Relaxed crystal structures

P4S10 (P-1), relaxed in r2SCAN+D4:
{"group": "P-1", "cell": {"a": 9.211, "b": 9.114, "c": 9.253, "alpha": 101.43, "beta": 92.68, "gamma": 109.91}, "sites": [["P", "2i", 0.416, 0.7455, 0.1869], ["P", "2i", 0.3395, 0.0932, 0.2842], ["P", "2i", 0.0623, 0.7327, 0.2981], ["P", "2i", 0.1535, 0.8178, 0.9605], ["S", "2i", 0.5765, 0.6575, 0.1931], ["S", "2i", 0.4293, 0.3174, 0.373], ["S", "2i", 0.8952, 0.6291, 0.4004], ["S", "2i", 0.0714, 0.7911, 0.7592], ["S", "2i", 0.2504, 0.0629, 0.0625], ["S", "2i", 0.2351, 0.63, 0.3023], ["S", "2i", 0.973, 0.7054, 0.0771], ["S", "2i", 0.5126, 0.9914, 0.2873], ["S", "2i", 0.1603, 0.9784, 0.4014], ["S", "2i", 0.3254, 0.7141, 0.9649]]}

P4S5 (P21/m), relaxed in r2SCAN+D4:
{"group": "P2_1/m", "cell": {"a": 6.633, "b": 10.947, "c": 6.396, "beta": 115.88}, "sites": [["P", "4f", 0.6477, 0.1444, 0.0821], ["P", "2e", 0.1664, 0.25, 0.2186], ["P", "2e", 0.7315, 0.25, 0.6308], ["S", "4f", -0.0101, 0.1047, 0.2817], ["S", "4f", 0.5844, 0.1047, 0.7348], ["S", "2e", 0.0819, 0.25, 0.8575]]}

P6S3 (C2/c), relaxed in r2SCAN+D4:
{"group": "C2/c", "cell": {"a": 20.333, "b": 5.338, "c": 9.161, "beta": 114.12}, "sites": [["P", "8f", 0.0581, 0.5952, 0.1934], ["P", "8f", 0.1242, 0.7635, 0.0774], ["P", "8f", 0.1762, 0.6598, 0.3294], ["S", "4e", 0, 0.8862, 0.25], ["S", "8f", 0.1661, 0.0462, 0.2588]]}

P2S2 (P21/m), relaxed in r2SCAN+D4:
{"group": "P2_1/m", "cell": {"a": 5.274, "b": 5.894, "c": 6.527, "beta": 106.22}, "sites": [["P", "4f", 0.8328, 0.0698, 0.7638], ["S", "2e", 0.5277, 0.25, 0.8577], ["S", "2e", 0.7365, 0.25, 0.4641]]}

P4S10 (R-3), relaxed in r2SCAN+D4:
{"group": "R-3", "cell": {"a": 12.13, "c": 17.625}, "sites": [["P", "6c", 0, 0, 0.2966], ["P", "18f", 0.1272, 0.1848, 0.1377], ["S", "6c", 0, 0, 0.405], ["S", "18f", 0.2424, 0.353, 0.1024], ["S", "18f", 0.1265, 0.1846, 0.2572], ["S", "18f", 0.1845, 0.0575, 0.0981]]}

P2S19 (R3), relaxed in r2SCAN+D4:
{"group": "R3", "cell": {"a": 8.559, "c": 30.012}, "sites": [["P", "3a", 0, 0, 0.0877], ["P", "3a", 0, 0, 0.9297], ["S", "3a", 0, 0, 0.9936], ["S", "9b", 0.2412, 1.0541, 0.1217], ["S", "9b", 0.3231, 0.9012, 0.0867], ["S", "9b", 0.5188, 0.0588, 0.0396], ["S", "9b", 0.466, 0.9447, 0.9778], ["S", "9b", 0.4219, 0.0929, 0.9294], ["S", "9b", 0.1806, -0.0652, 0.8974]]}

P8S19 (R3), relaxed in r2SCAN+D4:
{"group": "R3", "cell": {"a": 10.323, "c": 26.066}, "sites": [["P", "3a", 0, 0, 0.0878], ["P", "3a", 0, 0, 0.8849], ["P", "9b", 0.3867, 0.9746, 0.0486], ["P", "9b", 0.3755, 0.9641, 0.9339], ["S", "3a", 0, 0, 0.9578], ["S", "9b", 0.2, 1.0447, 0.1278], ["S", "9b", 0.3511, 0.156, 0.0694], ["S", "9b", 0.545, 0.0955, -0.011], ["S", "9b", 0.2196, 0.8397, -0.0062], ["S", "9b", 0.3532, 0.1535, 0.9123], ["S", "9b", 0.217, 1.0789, 0.8494]]}

P6S19 (P1), relaxed in r2SCAN+D4:
{"group": "P1", "cell": {"a": 9.758, "b": 11.515, "c": 10.523, "alpha": 105.23, "beta": 52.89, "gamma": 132.95}, "sites": [["P", "1a", -0.1943, -0.0953, 0.2859], ["P", "1a", 0.3093, 0.1394, -0.3076], ["P", "1a", 0.2512, -0.1329, 0.1616], ["P", "1a", 0.5036, -0.0183, -0.1973], ["P", "1a", 0.2859, 0.5074, 0.2557], ["P", "1a", 0.6461, 0.6701, -0.1024], ["S", "1a", 0.0866, 0.0843, -0.0752], ["S", "1a", -0.0735, -0.0611, 0.4225], ["S", "1a", 0.2774, 0.0725, 0.2358], ["S", "1a", 0.6099, 0.0149, -0.0523], ["S", "1a", 0.141, -0.1981, 0.0113], ["S", "1a", 0.6079, 0.2175, -0.1936], ["S", "1a", 0.6552, 0.2798, -0.3902], ["S", "1a", -0.1607, 0.1138, 0.3424], ["S", "1a", -0.2574, 0.1518, 0.2382], ["S", "1a", 0.1318, 0.4154, -0.1548], ["S", "1a", 0.0142, 0.3888, 0.0856], ["S", "1a", 0.447, 0.4747, -0.3309], ["S", "1a", 0.3776, 0.2916, -0.454], ["S", "1a", -0.5616, -0.2884, 0.4811], ["S", "1a", -0.5819, -0.4731, 0.3772], ["S", "1a", -0.4645, -0.2484, 0.1183], ["S", "1a", -0.5583, -0.5611, 0.0399], ["S", "1a", -0.0258, -0.2561, -0.2154], ["S", "1a", 0.2013, -0.0691, -0.4142]]}

P8S19 (R3), relaxed in r2SCAN+D4:
{"group": "R3", "cell": {"a": 9.91, "c": 28.263}, "sites": [["P", "3a", 0, 0, 0], ["P", "3a", 0, 0, 0.1752], ["P", "9b", 0.0035, 0.35, 0.0128], ["P", "9b", 0.009, 0.1857, 0.784], ["S", "3a", 0, 0, 0.1083], ["S", "9b", 0.0066, 0.1929, 0.9626], ["S", "9b", 0.0402, 0.5644, 0.5057], ["S", "9b", 0.0413, 0.2418, 0.4464], ["S", "9b", 0.0718, 0.5391, 0.3866], ["S", "9b", 0.167, 0.4574, 0.876], ["S", "9b", 0.1698, 0.3686, 0.0638]]}

P8S19 (R3), relaxed in r2SCAN+D4:
{"group": "R3", "cell": {"a": 10.241, "c": 27.448}, "sites": [["P", "3a", 0, 0, -0.002], ["P", "3a", 0, 0, 0.1709], ["P", "9b", 0.0445, 0.354, 0.0204], ["P", "9b", 0.0065, 0.1857, 0.7845], ["S", "3a", 0, 0, 0.0673], ["S", "9b", 0.0595, 0.2131, 0.9661], ["S", "9b", 0.0322, 0.5534, 0.5049], ["S", "9b", 0.05, 0.2488, 0.453], ["S", "9b", 0.074, 0.5179, 0.3826], ["S", "9b", 0.1722, 0.4673, 0.8752], ["S", "9b", 0.1668, 0.3494, 0.0827]]}

P8S19 (P1), relaxed in r2SCAN+D4:
{"group": "P1", "cell": {"a": 9.551, "b": 8.624, "c": 9.496, "alpha": 102.75, "beta": 94.09, "gamma": 114.92}, "sites": [["P", "1a", 0.416, 0.7455, 0.1869], ["P", "1a", 0.3611, 0.1169, 0.3078], ["P", "1a", 0.0641, 0.7052, 0.2836], ["P", "1a", 0.1648, 0.8259, 0.9689], ["P", "1a", 0.5896, 0.1962, 0.7866], ["P", "1a", 0.6321, 0.8122, 0.6547], ["P", "1a", 0.9387, 0.227, 0.6853], ["P", "1a", 0.8356, 0.1008, -0.0015], ["S", "1a", 0.5654, 0.6522, 0.1881], ["S", "1a", 0.4614, 0.3622, 0.4173], ["S", "1a", 0.8921, 0.5752, 0.3697], ["S", "1a", 0.0869, 0.8059, 0.7714], ["S", "1a", 0.2771, 0.0951, 0.0904], ["S", "1a", 0.2291, 0.6022, 0.2845], ["S", "1a", 0.9779, 0.6835, 0.0664], ["S", "1a", 0.5264, 1.0159, 0.3054], ["S", "1a", 0.1748, 0.9743, 0.4054], ["S", "1a", 0.3268, 0.7192, 0.9695], ["S", "1a", 0.4501, 0.3035, 0.7948], ["S", "1a", 0.1118, 0.3575, 0.6008], ["S", "1a", 0.915, 0.1225, 0.1961], ["S", "1a", 0.7198, 0.8343, 0.8728], ["S", "1a", 0.7777, 0.3358, 0.6888], ["S", "1a", 0.0234, 0.2425, 0.9012], ["S", "1a", 0.4754, -0.0722, 0.6653], ["S", "1a", 0.8223, -0.0395, 0.5615], ["S", "1a", 0.6777, 0.2132, 0.0017]]}

P8S19 (R3), relaxed in r2SCAN+D4:
{"group": "R3", "cell": {"a": 12.163, "c": 16.746}, "sites": [["P", "3a", 0, 0, 0.3006], ["P", "9b", 0.1243, 0.1842, 0.1327], ["P", "3a", 0, 0, 0.6746], ["P", "9b", 0.878, 0.8141, 0.8452], ["S", "3a", 0, 0, 0.4147], ["S", "9b", 0.2377, 0.3529, 0.0964], ["S", "9b", 0.1231, 0.1845, 0.2583], ["S", "9b", 0.1845, 0.06, 0.0907], ["S", "9b", 0.7661, 0.6469, 0.8845], ["S", "9b", 0.8796, 0.8152, 0.7202], ["S", "9b", 0.8148, 0.9364, 0.8873]]}
